Relaxed point defects in Fe5SiB2 (I4/mcm)

Each is one defect in a periodic cell, named by the atoms that it adds and removes. Nearby atoms may have rearranged, and its site needn't be the most stable one. Unless it was free, the lattice is the bulk crystal's, which may come from another functional.

One interstitial H atom (B16Fe40HSi8, net moment 89.9 μB), relaxed in r2SCAN with the lattice free:
65
Lattice="5.5489 5.5489 0 -5.5489 0 -10.2795 -22.1957 0 -20.559" pbc="T T T"
Fe -25.905 0.935 -29.43
Fe -24.038 0.935 -27.114
Fe -20.356 4.617 -27.114
Fe -22.197 0.003 -25.7
Fe -19.424 2.776 -25.7
B -18.77 4.898 -25.699
Fe -21.263 1.842 -24.279
Fe -17.583 3.711 -24.283
Si -19.42 2.776 -23.132
Si -16.648 5.548 -23.132
Fe -20.356 0.935 -21.985
Fe -17.583 1.841 -21.982
Fe -15.713 3.711 -21.982
B -18.77 0.654 -20.565
B -15.996 2.124 -20.563
B -17.3 3.428 -20.563
B -14.526 4.898 -20.565
Fe -12.94 4.617 -19.151
Fe -14.817 0.945 -19.149
Fe -17.583 1.841 -19.147
Fe -15.713 3.711 -19.147
Si -16.663 0.002 -17.992
Si -13.874 2.791 -17.992
Fe -12.93 0.945 -16.836
Fe -15.726 1.854 -16.837
Fe -12.034 3.711 -16.838
Fe -9.268 4.607 -16.836
B -14.525 0.653 -15.415
B -11.751 2.124 -15.422
B -10.447 3.428 -15.422
B -7.673 4.899 -15.415
Fe -12.94 0.935 -14
Fe -10.165 1.841 -14.003
Fe -6.484 3.71 -14
Fe -9.258 4.617 -14
Si -11.099 0.004 -12.853
Si -8.327 2.776 -12.853
Fe -9.258 0.935 -11.705
Fe -6.484 1.842 -11.705
Fe -4.616 3.71 -11.705
Fe -7.391 4.617 -11.705
Fe -11.099 0 -10.285
B -7.673 0.653 -10.29
B -4.896 2.122 -10.29
Fe -8.323 2.776 -10.285
B -6.204 3.43 -10.29
B -3.427 4.899 -10.29
Fe -6.472 1.854 -8.868
Fe -4.628 3.698 -8.868
Fe -1.833 4.607 -8.869
H -8.325 0.002 -7.713
Si -5.535 0.002 -7.713
Si -2.776 2.761 -7.713
Fe -4.615 1.841 -6.558
Fe -0.924 3.698 -6.558
Fe -5.55 0 -5.141
B -3.428 0.654 -5.14
B -0.655 2.122 -5.135
Fe -2.774 2.776 -5.141
B 0.653 3.43 -5.135
Fe -1.842 0.935 -3.721
Fe 1.84 4.617 -3.721
Fe 3.706 4.617 -1.426
Fe -0.001 0.003 -0.006
Fe 2.772 2.776 -0.006

One interstitial He atom (B20Fe50HeSi10, net moment 112.7 μB), relaxed in r2SCAN with the lattice free:
81
Lattice="8.3372 -2.7791 -5.1558 2.7791 8.3372 -5.1558 2.7791 8.3372 5.1558" pbc="T T T"
Fe 9.272 0.936 -6.56
Fe 7.403 4.619 -6.562
Fe 9.268 6.493 -6.57
Fe 6.506 7.407 -6.591
Fe 10.168 9.267 -6.591
Fe 10.057 3.835 -6.438
B 8.989 -0.651 -5.156
B 7.681 0.653 -5.151
B 6.209 3.431 -5.155
Fe 5.564 5.559 -5.185
B 4.938 7.722 -5.221
B 10.449 7.672 -5.164
Fe 8.337 8.337 -5.156
B 6.225 9.003 -5.164
B 11.737 8.952 -5.221
Fe 11.111 11.115 -5.185
Fe 8.324 2.777 -5.124
B 8.952 4.938 -5.091
Fe 11.115 5.564 -5.127
B 7.672 6.225 -5.148
B 9.003 10.449 -5.148
Fe 3.835 6.617 -3.874
Fe 4.622 3.714 -3.752
Fe 12.052 12.961 -3.752
Fe 7.403 -0.943 -3.732
Fe 9.271 0.934 -3.725
Fe 6.483 1.843 -3.735
Fe 10.187 3.708 -3.697
Fe 7.378 4.63 -3.718
Fe 9.267 6.506 -3.72
Fe 6.493 7.407 -3.742
Fe 4.619 9.271 -3.749
Fe 10.181 9.268 -3.742
Fe 7.407 10.168 -3.72
Fe 9.296 12.045 -3.718
Si 5.558 0 -2.58
Si 2.782 2.801 -2.581
Si 8.321 2.78 -2.577
He 2.779 5.558 -2.578
Si 5.536 5.561 -2.575
Si 11.117 5.574 -2.579
Si 2.777 8.315 -2.581
Si 8.337 8.337 -2.576
Si 5.557 11.1 -2.579
Si 11.138 11.114 -2.575
Si 8.353 13.894 -2.577
Fe 4.629 12.966 -1.459
Fe 6.487 14.824 -1.459
Fe 1.851 0.959 -1.438
Fe 4.628 1.844 -1.414
Fe 6.492 3.718 -1.406
Fe 9.271 4.624 -1.43
Fe 7.394 6.493 -1.424
Fe 4.623 7.401 -1.404
Fe 10.18 7.412 -1.421
Fe 6.494 9.262 -1.421
Fe 3.708 10.157 -1.438
Fe 9.28 10.182 -1.424
Fe 7.403 12.05 -1.43
Fe 3.838 4.502 -1.282
Fe 2.78 2.773 0.029
B 2.131 4.911 -0.002
B 7.686 4.906 0
Fe 5.571 5.561 0.032
Fe 11.114 5.571 -0.032
B 3.427 6.205 -0.002
B 8.99 6.215 -0.005
B 6.215 7.684 0.005
Fe 8.337 8.337 0
B 4.906 8.988 0
B 7.684 10.46 -0.005
Fe 5.561 11.103 -0.032
B 6.205 13.247 0.002
B 4.911 14.543 0.002
B 4.943 3.399 0.065
Fe 4.502 12.836 1.282
Fe 7.412 6.494 1.421
Fe 4.624 7.403 1.43
Fe 6.493 9.28 1.424
Fe 3.718 10.182 1.406
Fe 3.708 4.629 1.459

One interstitial C atom (B20CFe50Si10, net moment 110.8 μB), relaxed in r2SCAN with the lattice free:
81
Lattice="8.3464 -2.7415 -5.1123 2.8242 8.3573 -5.1161 8.3507 -2.7428 5.12" pbc="T T T"
Fe 8.963 0.677 -6.723
C 10.365 1.896 -6.724
Fe 12.261 1.951 -6.496
Fe 15.804 3.802 -6.527
Fe 10.289 3.856 -6.532
Fe 7.448 4.661 -6.539
Fe 13.046 4.716 -6.532
Fe 11.11 0.069 -5.158
B 10.552 2.223 -5.163
Fe 8.368 2.796 -5.161
B 8.961 -0.655 -5.122
B 7.649 0.658 -5.123
B 13.296 0.735 -5.123
B 16.078 2.198 -5.107
Fe 13.993 2.88 -5.092
B 6.237 3.47 -5.132
B 17.368 3.488 -5.084
B 11.883 3.557 -5.102
B 9.047 4.956 -5.145
Fe 5.598 5.591 -5.128
B 7.728 6.256 -5.136
Fe 10.202 -1.767 -3.723
Fe 7.385 -0.912 -3.705
Fe 12.97 -0.861 -3.722
Fe 9.268 0.962 -3.746
Fe 14.865 0.998 -3.701
Fe 6.525 1.883 -3.718
Fe 12.104 1.911 -3.726
Fe 17.671 1.916 -3.683
Fe 4.657 3.749 -3.707
Fe 10.219 3.774 -3.742
Fe 15.796 3.8 -3.686
Fe 7.455 4.65 -3.737
Fe 13.031 4.716 -3.689
Fe 3.783 6.539 -3.717
Si 8.37 -2.711 -2.574
Si 13.906 -2.708 -2.572
Si 5.561 0.047 -2.561
Si 11.137 0.083 -2.578
Si 16.703 0.073 -2.552
Si 2.783 2.828 -2.554
Si 8.384 2.82 -2.578
Si 13.943 2.848 -2.556
Si 5.645 5.611 -2.587
Si 11.16 5.608 -2.569
Fe 15.648 -3.751 -1.384
Fe 6.505 -1.797 -1.426
Fe 12.071 -1.766 -1.422
Fe 3.715 -0.913 -1.423
Fe 9.297 -0.867 -1.427
Fe 14.841 -0.864 -1.422
Fe 1.843 0.94 -1.433
Fe 7.423 0.981 -1.431
Fe 12.987 1.006 -1.423
Fe 4.625 1.896 -1.422
Fe 10.212 1.9 -1.407
Fe 6.549 3.756 -1.423
Fe 12.092 3.768 -1.418
Fe 9.321 4.658 -1.42
B 11.792 -3.356 0.008
Fe 8.356 -2.706 -0.005
Fe 13.897 -2.705 0.009
B 10.489 -2.056 -0.005
B 2.124 -0.641 -0.007
B 7.7 -0.6 -0.004
B 13.266 -0.576 0
Fe 5.564 0.034 -0.021
Fe 11.147 0.068 0.002
B 3.435 0.682 -0.021
B 9.013 0.71 -0.001
B 6.228 2.163 -0.021
B 11.802 2.188 0.02
Fe 8.362 2.83 -0.01
B 10.505 3.473 0.019
Fe 11.169 5.594 0.006
Fe 6.486 -1.82 1.394
Fe 12.068 -1.763 1.414
Fe 3.727 -0.903 1.395
Fe 9.299 -0.905 1.397
Fe 7.387 0.988 1.387
Fe 10.173 1.891 1.431

One interstitial F atom (B20FFe50Si10, net moment 112.9 μB), relaxed in r2SCAN with the lattice free:
81
Lattice="-8.3538 2.7846 5.1558 8.3532 -2.7844 5.157 2.7843 8.3538 5.1564" pbc="T T T"
Si -0.008 0.01 2.577
Fe 3.706 0.959 3.724
Fe -4.681 1.895 3.748
Fe 0.927 1.865 3.748
Fe 1.846 4.626 3.724
Fe -0.945 3.731 3.758
Fe -1.712 1.092 3.872
B 3.384 -0.606 5.084
Fe 5.567 0.01 5.141
B 2.105 0.676 5.149
B 3.447 4.909 5.149
Fe -0.015 5.576 5.141
B 2.168 6.192 5.084
Fe -0.007 0.002 5.178
B -6.244 2.146 5.166
B 4.892 2.122 5.17
B -0.623 2.185 5.234
Fe -2.806 2.796 5.178
Fe 2.776 2.793 5.159
B -4.931 3.457 5.171
B 0.659 3.464 5.169
B -2.146 4.911 5.152
Fe 1.075 7.281 6.447
Fe 7.447 -0.887 6.571
Fe -1.856 0.946 6.607
Fe 3.704 0.944 6.571
Fe 6.497 1.839 6.598
Fe -4.646 1.858 6.59
Fe 0.942 1.862 6.594
Fe -6.52 3.739 6.586
Fe -0.946 3.747 6.597
Fe 4.609 3.723 6.594
Fe -3.737 4.64 6.573
Fe 1.848 4.642 6.571
Fe -1.896 6.473 6.57
Fe 3.714 6.513 6.561
Si 0.005 0.011 7.736
Si 5.559 0.009 7.741
Si -2.796 2.807 7.739
Si 2.776 2.793 7.738
Si 8.347 2.779 7.739
Si -5.578 5.577 7.736
Si -0.007 5.577 7.741
Si 5.546 5.575 7.736
Si -2.794 8.361 7.733
F -0.009 8.362 7.737
Fe 1.838 0.952 8.902
Fe -0.944 1.861 8.884
Fe 4.614 1.85 8.888
Fe 0.938 3.735 8.888
Fe 6.495 3.724 8.885
Fe -1.857 4.639 8.914
Fe 3.713 4.634 8.901
Fe 9.283 4.64 8.868
Fe -3.729 6.505 8.904
Fe 1.88 6.475 8.904
Fe 7.406 6.515 8.868
Fe 4.607 7.425 8.877
Fe -4.624 9.299 8.877
Fe -1.09 7.279 9.028
Fe -0.006 0.021 10.296
B 0.656 2.146 10.303
Fe 2.776 2.793 10.316
B 4.896 3.439 10.303
B -0.655 3.459 10.308
B 2.129 4.913 10.328
B 7.692 4.923 10.297
Fe 0.004 5.575 10.334
Fe 5.557 5.565 10.297
B 3.442 6.224 10.323
B 8.997 6.232 10.297
B 0.645 7.71 10.334
Fe -2.795 8.368 10.334
B -0.663 9.014 10.333
B -2.179 6.186 10.39
Fe 7.262 6.659 11.603
Fe 0.934 3.731 11.729
Fe 3.718 4.631 11.743
Fe 1.844 6.512 11.746
Fe 4.621 7.426 11.717
Fe -0.947 7.424 11.763

One interstitial Cl atom (B20ClFe50Si10, net moment 111.8 μB), relaxed in r2SCAN with the lattice free:
81
Lattice="8.3738 -2.7913 -5.1759 2.7913 8.3738 -5.1759 2.7913 8.3738 5.1759" pbc="T T T"
Cl 11.162 8.348 -7.754
Fe 9.312 0.915 -6.636
Fe 10.224 3.731 -6.616
Fe 7.421 4.617 -6.583
Fe 9.259 6.441 -6.579
Fe 6.528 7.393 -6.596
Fe 10.015 9.49 -6.393
B 9.028 -0.681 -5.216
B 7.714 0.628 -5.216
Fe 8.347 2.777 -5.204
B 6.222 3.436 -5.182
B 9.012 4.884 -5.158
Fe 5.58 5.556 -5.166
B 4.937 7.677 -5.182
B 6.252 8.989 -5.173
Fe 11.149 5.546 -5.131
B 7.7 6.199 -5.149
B 10.508 7.69 -5.115
Fe 8.359 8.324 -5.128
B 11.817 9.005 -5.115
B 8.958 10.545 -5.057
Fe 11.176 11.15 -5.131
Fe 7.229 -1.174 -3.939
Fe 9.513 1.121 -3.939
Fe 6.464 1.877 -3.753
Fe 10.221 3.708 -3.77
Fe 4.695 9.236 -3.753
Fe 12.104 12.988 -3.77
Fe 4.64 3.715 -3.749
Fe 7.416 4.608 -3.735
Fe 3.743 6.504 -3.735
Fe 9.303 6.484 -3.724
Fe 6.519 7.398 -3.749
Fe 10.221 9.289 -3.696
Fe 7.405 10.2 -3.716
Fe 9.3 12.1 -3.718
Si 5.574 -0.033 -2.573
Si 2.812 2.768 -2.575
Si 8.364 2.77 -2.583
Si 5.58 5.556 -2.58
Si 2.795 8.342 -2.583
Si 8.347 8.345 -2.575
Si 5.585 11.145 -2.573
Si 11.16 11.163 -2.581
Si 8.371 13.93 -2.576
Fe 10.221 7.406 -1.46
Fe 1.861 0.906 -1.432
Fe 4.637 1.824 -1.386
Fe 6.508 3.708 -1.398
Fe 3.749 4.627 -1.438
Fe 9.309 4.59 -1.44
Fe 7.41 6.485 -1.438
Fe 4.651 7.404 -1.398
Fe 6.522 9.289 -1.386
Fe 9.299 10.207 -1.432
Fe 7.423 12.094 -1.421
Fe 4.691 13.046 -1.403
Fe 6.53 14.869 -1.407
Fe 3.936 9.997 -1.217
B 2.194 4.969 -0.099
B 8.965 6.144 -0.099
Fe 2.799 2.752 -0.025
B 4.9 3.442 0.023
B 7.694 4.877 -0.003
Fe 5.58 5.556 0.01
B 3.465 6.236 -0.003
B 6.259 7.671 0.023
Fe 8.36 8.361 -0.025
B 7.699 10.497 0.002
Fe 5.592 11.163 0.048
B 6.25 13.288 0.026
B 4.938 14.602 0.018
Fe 5.603 16.709 -0.028
B 4.992 8.942 0.118
Fe 3.732 4.628 1.418
Fe 7.428 6.485 1.418
Fe 4.651 7.387 1.458
Fe 6.546 9.286 1.46
Fe 3.73 10.198 1.48
Fe 4.648 13.002 1.452
Si 2.791 8.324 2.595

One interstitial O atom (B20Fe50OSi10, net moment 113.2 μB), relaxed in r2SCAN with the lattice free:
81
Lattice="-2.7825 -8.3464 5.1526 8.3466 -2.7819 5.1526 2.782 8.3472 5.152" pbc="T T T"
Si 0.011 0.011 2.577
Fe 0.935 -3.719 3.742
Fe 4.615 -1.833 3.717
Fe 1.834 -0.933 3.726
Fe 3.706 0.952 3.727
Fe 0.929 1.859 3.744
Fe 1.842 4.629 3.727
B 2.11 -4.913 5.144
B 4.896 -3.436 5.11
B 6.216 -2.111 5.11
B 3.402 -0.623 5.108
Fe 5.567 0.009 5.149
B 2.111 0.667 5.149
B 3.436 4.915 5.149
B 2.146 6.204 5.108
Fe -0.009 -5.556 5.155
B -0.651 -3.437 5.167
Fe 2.779 -2.791 5.152
Fe 8.333 -2.756 5.152
B 0.663 -2.13 5.165
B 4.897 2.128 5.161
Fe 2.774 2.791 5.155
Fe 6.578 -3.797 6.486
Fe 4.533 -1.751 6.487
Fe -0.948 -7.387 6.581
Fe 1.829 -6.499 6.569
Fe 3.656 -4.679 6.582
Fe 0.931 -3.725 6.581
Fe 1.836 -0.927 6.562
Fe 7.455 -0.869 6.582
Fe 3.705 0.946 6.566
Fe 0.935 1.859 6.584
Fe 6.497 1.851 6.584
Fe 4.612 3.723 6.584
Fe 1.842 4.636 6.566
Fe 3.711 6.509 6.561
Si 2.771 -8.329 7.733
Si -0.009 -5.556 7.735
Si 5.558 -5.575 7.733
Si 2.754 -2.776 7.73
O 5.556 -2.774 7.732
Si 5.554 0.029 7.733
Si 2.774 2.791 7.728
Si 8.341 2.781 7.732
Si 5.546 5.571 7.73
Fe 4.626 -9.265 8.878
Fe 6.507 -7.399 8.881
Fe 3.709 -6.493 8.901
Fe 7.461 -4.673 8.881
Fe 1.836 -4.624 8.897
Fe 0.931 -1.832 8.879
Fe 3.651 -0.874 8.881
Fe 7.403 0.946 8.901
Fe 1.83 0.954 8.894
Fe 4.605 1.852 8.881
Fe 6.485 3.718 8.877
Fe 9.279 4.632 8.87
Fe 4.532 -3.796 8.977
Fe 6.579 -1.751 8.977
B 6.219 -8.98 10.297
B 4.912 -7.666 10.298
Fe 5.573 -5.551 10.31
Fe 2.773 -2.762 10.313
Fe 8.338 -2.784 10.313
B 2.101 -0.635 10.317
Fe 5.538 0.004 10.311
B 3.416 0.673 10.319
B 8.997 0.672 10.314
B 6.2 2.119 10.298
Fe 8.327 2.791 10.302
B 3.405 -4.928 10.355
B 6.218 -3.433 10.353
B 4.893 -2.113 10.354
B 7.707 -0.619 10.355
Fe 6.501 -7.395 11.721
Fe 7.411 -4.626 11.738
Fe 4.615 -3.715 11.746
Fe 6.497 -1.832 11.746
Fe 3.7 -0.92 11.738
Fe 7.397 0.949 11.737
Si 8.347 -2.771 12.882

One interstitial N atom (B20Fe50NSi10, net moment 111.9 μB), relaxed in r2SCAN with the lattice free:
81
Lattice="-8.3587 2.715 5.1092 8.3587 -2.7149 5.1092 2.8735 8.4064 5.1092" pbc="T T T"
Fe 2.198 4.947 3.52
Fe -1.878 0.872 3.674
Fe 3.737 0.995 3.707
Fe 0.945 1.74 3.693
Fe -4.622 1.803 3.682
Fe -1.039 3.694 3.687
B 3.47 -0.623 5.106
Fe 5.596 0.059 5.106
B 2.143 0.671 5.106
B -0.745 2.01 5.106
B -6.176 2.125 5.106
B 4.952 2.192 5.106
Fe -2.815 2.736 5.106
Fe 2.823 2.869 5.106
B 0.434 3.214 5.106
B -4.892 3.415 5.106
N 1.434 4.184 5.106
B -2.113 4.884 5.106
B 3.666 5.104 5.106
Fe 0.094 5.551 5.106
B 2.366 6.41 5.106
Fe 7.45 -0.854 6.526
Fe -1.878 0.872 6.538
Fe 3.737 0.995 6.505
Fe 0.945 1.74 6.519
Fe -4.622 1.803 6.53
Fe 6.554 1.905 6.527
Fe -6.485 3.694 6.534
Fe -1.039 3.694 6.525
Fe 4.704 3.791 6.522
Fe -3.703 4.623 6.536
Fe -1.766 6.478 6.51
Fe 3.925 6.656 6.526
Fe 1.044 7.435 6.508
Fe 2.198 4.947 6.692
Si 5.562 0.027 7.644
Si 2.792 2.847 7.633
Si 0.087 5.532 7.631
Si -2.672 8.34 7.642
Si -2.797 2.742 7.677
Si 8.446 2.817 7.69
Si -5.567 5.562 7.688
Si 5.687 5.625 7.679
Si 2.871 8.394 7.662
Fe 1.874 0.979 8.787
Fe -0.908 1.861 8.795
Fe 4.656 1.908 8.785
Fe 0.997 3.749 8.815
Fe 6.593 3.763 8.811
Fe -1.805 4.62 8.794
Fe 3.822 4.668 8.812
Fe 9.402 4.72 8.813
Fe -3.654 6.506 8.799
Fe 1.922 6.541 8.807
Fe 7.523 6.582 8.819
Fe -0.841 7.396 8.788
Fe 4.754 7.483 8.809
Fe -4.434 9.371 8.795
Fe 0.035 0.056 10.215
B 0.696 2.166 10.215
Fe 2.841 2.815 10.215
B -0.609 3.45 10.215
B 4.982 3.49 10.215
B 2.196 4.935 10.215
B 7.801 4.973 10.215
Fe 0.057 5.572 10.215
Fe 5.669 5.632 10.215
B -2.058 6.213 10.215
B 3.523 6.256 10.215
B 9.124 6.33 10.215
B 0.733 7.698 10.215
Fe -2.643 8.356 10.215
Fe 2.87 8.355 10.215
B -0.563 9.001 10.215
Fe 0.997 3.749 11.616
Fe 3.822 4.668 11.618
Fe 1.922 6.541 11.623
Fe 7.523 6.582 11.611
Fe -0.841 7.396 11.642
Fe 4.754 7.483 11.621
Si 2.871 8.394 12.768

One interstitial S atom (B20Fe50SSi10, net moment 111.5 μB), relaxed in r2SCAN with the lattice free:
81
Lattice="8.3527 -2.7842 -5.1859 2.7842 8.3527 -5.1858 2.7842 8.3527 5.1859" pbc="T T T"
Si 11.12 5.547 -7.792
Fe 9.254 0.925 -6.598
Fe 7.415 4.641 -6.596
Fe 9.276 6.522 -6.606
Fe 6.518 7.447 -6.648
Fe 10.17 9.296 -6.648
Fe 10.011 3.916 -6.41
B 4.963 7.784 -5.303
B 11.725 8.959 -5.303
B 8.987 -0.647 -5.187
B 7.678 0.661 -5.174
B 6.225 3.446 -5.199
Fe 5.575 5.575 -5.242
B 7.669 6.261 -5.182
B 10.454 7.697 -5.204
Fe 8.344 8.371 -5.193
B 6.234 9.046 -5.204
B 9.019 10.482 -5.182
Fe 11.113 11.168 -5.242
Fe 8.328 2.783 -5.141
B 8.931 4.991 -5.084
Fe 11.141 5.602 -5.145
Fe 3.889 6.704 -3.977
Fe 7.395 -0.941 -3.759
Fe 6.487 1.86 -3.771
Fe 4.653 3.713 -3.789
Fe 6.495 7.44 -3.781
Fe 4.613 9.3 -3.791
Fe 10.193 9.303 -3.781
Fe 12.035 13.03 -3.789
Fe 9.267 0.939 -3.742
Fe 10.188 3.745 -3.714
Fe 7.368 4.661 -3.732
Fe 9.269 6.546 -3.739
Fe 7.419 10.197 -3.739
Fe 9.32 12.082 -3.732
Si 5.56 0.019 -2.604
Si 2.784 2.843 -2.606
Si 8.316 2.803 -2.598
S 2.776 5.587 -2.6
Si 5.52 5.596 -2.595
Si 11.128 5.615 -2.603
Si 8.344 8.371 -2.597
Si 5.56 11.128 -2.603
Si 11.168 11.147 -2.595
Si 8.372 13.94 -2.598
Fe 1.849 0.995 -1.469
Fe 9.264 4.664 -1.458
Fe 3.702 10.179 -1.469
Fe 7.424 12.079 -1.458
Fe 4.618 12.999 -1.487
Fe 6.501 14.88 -1.487
Fe 4.628 1.868 -1.42
Fe 6.489 3.75 -1.41
Fe 7.384 6.536 -1.442
Fe 10.185 7.445 -1.43
Fe 4.65 7.465 -1.412
Fe 6.503 9.298 -1.43
Fe 9.304 10.207 -1.442
Fe 3.892 4.474 -1.224
Fe 11.109 5.604 -0.06
Fe 5.579 11.139 -0.06
B 6.214 13.288 -0.073
B 4.905 14.592 -0.073
Fe 2.763 2.788 0.041
B 7.679 4.945 -0.013
Fe 5.576 5.607 0.045
B 8.987 6.253 -0.027
B 6.226 7.729 0.012
Fe 8.344 8.371 -0.007
B 4.917 9.037 -0.002
B 7.702 10.49 -0.027
B 4.973 3.399 0.102
B 2.123 4.933 0.058
B 3.428 6.242 0.058
Fe 4.446 12.823 1.209
Fe 7.417 6.531 1.415
Fe 4.637 7.451 1.443
Fe 6.509 9.332 1.427
Fe 3.722 10.227 1.395
Fe 3.716 4.646 1.472

One interstitial P atom (B20Fe50PSi10, net moment 110.1 μB), relaxed in r2SCAN with the lattice free:
81
Lattice="-8.3634 2.729 5.1599 8.3349 -2.7581 5.1295 2.8182 8.3642 5.1134" pbc="T T T"
Si -0.005 0.002 2.57
Fe 1.912 4.683 3.63
Fe -1.958 0.813 3.68
Fe 3.754 0.927 3.654
Fe -4.645 1.812 3.705
Fe 1.01 1.86 3.67
Fe -0.912 3.766 3.672
Fe 2.869 2.829 5.039
B 3.428 -0.648 5.123
Fe 5.538 0.023 5.144
B 2.166 0.664 5.086
B -6.23 2.095 5.136
P -0.705 2.057 5.15
B 4.94 2.141 5.083
Fe -2.853 2.755 5.13
B -4.919 3.407 5.127
B 0.787 3.552 5.063
B -2.11 4.924 5.092
B 3.478 4.951 5.076
Fe 0.054 5.627 5.051
B 2.177 6.246 5.095
Fe 2.839 8.346 5.135
Fe 1.147 1.915 6.437
Fe -0.85 3.898 6.434
Fe 3.743 0.956 6.512
Fe 6.513 1.862 6.517
Fe 4.656 3.745 6.501
Fe -3.675 4.596 6.54
Fe 1.897 4.66 6.512
Fe -1.824 6.51 6.508
Fe 3.753 6.524 6.519
Fe 0.967 7.407 6.536
Fe 7.406 -0.92 6.556
Fe -4.638 1.805 6.564
Fe -6.501 3.676 6.557
B -0.669 2.085 7.209
Si 8.364 2.819 7.646
Si 5.561 0.007 7.693
Si -0.032 0.051 7.679
Si -2.716 2.727 7.675
Si 2.835 2.8 7.682
Si -5.54 5.53 7.666
Si 0.021 5.579 7.682
Si 5.581 5.586 7.668
Si -2.781 8.333 7.662
Fe 1.835 0.93 8.839
Fe 4.635 1.849 8.835
Fe 0.867 3.622 8.759
Fe 6.498 3.74 8.806
Fe -1.839 4.581 8.828
Fe 3.733 4.635 8.824
Fe 9.316 4.662 8.816
Fe -3.695 6.473 8.808
Fe 1.858 6.493 8.823
Fe 7.415 6.54 8.827
Fe -0.964 7.365 8.82
Fe 4.661 7.433 8.812
Fe -4.613 9.292 8.817
Fe -1.081 1.686 9.033
Fe 2.775 2.77 10.238
B 4.91 3.447 10.237
B 2.122 4.886 10.228
B 7.696 4.941 10.235
Fe 0.003 5.51 10.229
Fe 5.573 5.586 10.235
B -2.133 6.166 10.227
B 3.447 6.213 10.237
B 0.623 7.619 10.229
Fe -2.785 8.328 10.236
Fe 2.813 8.283 10.246
B -0.69 8.943 10.232
B 0.618 2.086 10.266
B -0.681 3.374 10.26
B 8.988 6.219 10.294
Fe 3.718 4.624 11.645
Fe -1.003 7.314 11.644
Fe 0.93 3.692 11.654
Fe 1.854 6.493 11.664
Fe 7.405 6.525 11.669
Fe 4.643 7.461 11.659
Fe 0.703 9.017 11.785

One interstitial Al atom (AlB20Fe50Si10, net moment 110.9 μB), relaxed in r2SCAN with the lattice free:
81
Lattice="-8.3915 2.7351 5.1539 8.358 -2.7702 5.1186 2.8227 8.384 5.0987" pbc="T T T"
Si 0.022 0.031 2.517
Fe -1.865 0.933 3.674
Fe 3.732 1.004 3.658
Fe -4.635 1.819 3.699
Fe 0.97 1.865 3.696
Fe -0.941 3.747 3.701
Fe 1.747 4.522 3.895
B 3.465 -0.618 5.082
Fe 5.565 0.032 5.083
Fe 0.034 0.058 5.054
B 2.161 0.678 5.1
B -6.26 2.07 5.102
B -0.666 2.133 5.111
B 4.93 2.163 5.09
Fe -2.79 2.779 5.102
B -4.917 3.378 5.108
B -2.12 4.924 5.106
B 3.444 4.925 5.105
Fe -0.006 5.591 5.141
B 2.143 6.215 5.101
Fe 2.817 2.783 5.151
B 0.623 3.413 5.181
Fe 7.355 -0.984 6.479
Fe -1.856 0.944 6.506
Fe 3.733 0.961 6.528
Fe -4.649 1.811 6.512
Fe 0.948 1.832 6.538
Fe 6.527 1.878 6.523
Fe -6.515 3.685 6.539
Fe -0.971 3.728 6.539
Fe 4.665 3.753 6.51
Fe -3.713 4.653 6.541
Fe -1.797 6.524 6.502
Fe 3.769 6.542 6.475
Fe 0.968 7.44 6.504
Fe 1.873 4.651 6.566
Si 8.497 2.794 7.589
Si -5.597 5.646 7.629
Si 5.645 5.624 7.608
Si -0.013 0.008 7.683
Si 5.573 0.009 7.662
Si -2.82 2.758 7.664
Si 2.787 2.82 7.718
Si 0.033 5.566 7.708
Si -2.726 8.379 7.658
Fe 0.738 3.52 8.703
Fe 6.58 3.724 8.75
Fe 4.72 7.501 8.74
Fe -4.725 9.173 8.714
Fe 1.837 0.904 8.813
Fe -1.028 1.767 8.834
Fe 4.669 1.863 8.792
Fe -1.881 4.616 8.806
Fe 9.338 4.647 8.781
Fe 3.888 4.656 8.755
Fe -3.74 6.501 8.821
Fe 7.483 6.553 8.757
Fe 1.875 6.652 8.752
Fe -0.92 7.439 8.799
Fe 5.677 5.637 10.145
B 0.609 2.062 10.224
Fe 2.831 2.641 10.221
B -0.712 3.392 10.227
B 4.964 3.464 10.191
Al 2.028 4.799 10.208
B 7.748 4.943 10.188
Fe -0.14 5.594 10.216
B -2.168 6.224 10.23
B 9.038 6.24 10.175
B 3.571 6.343 10.152
B 0.682 7.723 10.192
Fe -2.785 8.344 10.21
B -0.63 9.022 10.207
Fe 3.972 4.717 11.541
Fe 1.941 6.735 11.539
Fe 7.466 6.553 11.604
Fe -0.892 7.419 11.649
Fe 4.693 7.469 11.609
Fe 0.671 3.445 11.788
B 2.18 4.943 12.379
Fe 2.798 8.319 15.327
